Relaxed structures: GaAs0.125P0.875/Al0.875Ga0.125As on GaAs(001)

Each layer is strained to the substrate's lattice, and an alloy is one quasirandom cell.

A superlattice of the two layers (Al21As28Ga27P20), relaxed in r2SCAN:
96
Lattice="7.9917 0 0 0 7.9917 0 0 0 32.9129" pbc="T T T"
Ga 4.046 0 0.629
Ga 7.989 4.008 0.648
Ga 7.946 7.981 0.609
Ga 4 3.996 0.669
P 1.988 4.005 1.974
P 6.004 4.004 1.978
As 1.99 7.984 1.971
P 6.006 7.983 1.977
Ga 1.95 2.042 3.308
Ga 6.041 2 3.278
Ga 1.994 5.95 3.344
Ga 5.998 5.991 3.314
As 4.002 2.004 4.641
P 7.986 2.005 4.649
P 4.002 5.986 4.643
P 7.986 5.986 4.647
Ga 4.002 4.039 6
Ga 7.986 3.999 5.97
Ga 3.995 7.946 5.99
Ga 0.001 7.988 5.96
P 1.992 4.003 7.293
P 5.999 4.003 7.29
P 1.992 7.984 7.291
P 5.999 7.984 7.288
Ga 1.998 1.997 8.601
Ga 5.993 2.004 8.59
Ga 1.992 5.995 8.612
Ga 6 5.988 8.601
P 4.004 2.004 9.912
P 7.984 2.003 9.911
P 4.003 5.988 9.914
P 7.984 5.989 9.912
Ga 4.041 0.002 11.211
Ga 3.999 3.995 11.243
Ga 7.988 4.003 11.232
Ga 7.948 7.985 11.203
P 1.99 4.003 12.553
P 6.001 4.002 12.554
As 1.993 7.986 12.561
P 6.001 7.987 12.559
Ga 1.952 2.047 13.893
Ga 6.037 2.004 13.857
Ga 1.996 5.946 13.927
Ga 5.995 5.989 13.89
As 4.003 2.004 15.236
P 7.981 2.007 15.236
P 4.004 5.984 15.232
P 7.982 5.985 15.233
Al 7.991 7.988 16.541
Ga 4.007 4.039 16.597
Al 7.98 4 16.555
Al 3.995 7.945 16.583
As 1.984 4.004 17.981
As 6.007 4.004 18.002
As 1.986 7.983 17.976
As 6.004 7.983 17.977
Al 1.998 1.997 19.387
Al 5.993 1.993 19.392
Al 1.989 5.995 19.402
Al 6.002 5.999 19.409
As 0 1.997 20.81
As 3.995 1.996 20.808
As 0.002 5.995 20.828
As 3.994 5.996 20.811
Al 0.001 0.003 22.235
Al 3.994 -0.001 22.228
Al 0 3.994 22.232
Al 3.995 3.996 22.226
As 2 0.002 23.647
As 5.992 0.005 23.646
As 1.999 3.994 23.645
As 5.992 3.992 23.644
Al 1.998 1.998 25.062
Al 5.994 1.999 25.067
Al 1.997 5.993 25.056
Ga 5.993 5.993 25.064
As 0.002 1.996 26.479
As 3.994 1.993 26.476
As 0.005 5.996 26.48
As 3.99 6 26.478
Al 0 0.001 27.899
Al 3.997 0.003 27.9
Al 0.004 3.995 27.888
Ga 3.993 3.995 27.887
As 2 0.001 29.318
As 5.993 0.002 29.316
As 1.997 3.995 29.316
As 5.995 3.994 29.295
Al 2.001 1.998 30.737
Al 5.992 2.01 30.721
Al 2.006 5.994 30.731
Al 5.987 5.983 30.713
As 4.005 2.009 32.143
As 7.984 2.01 32.136
As 4.006 5.984 32.142
As 7.983 5.982 32.115
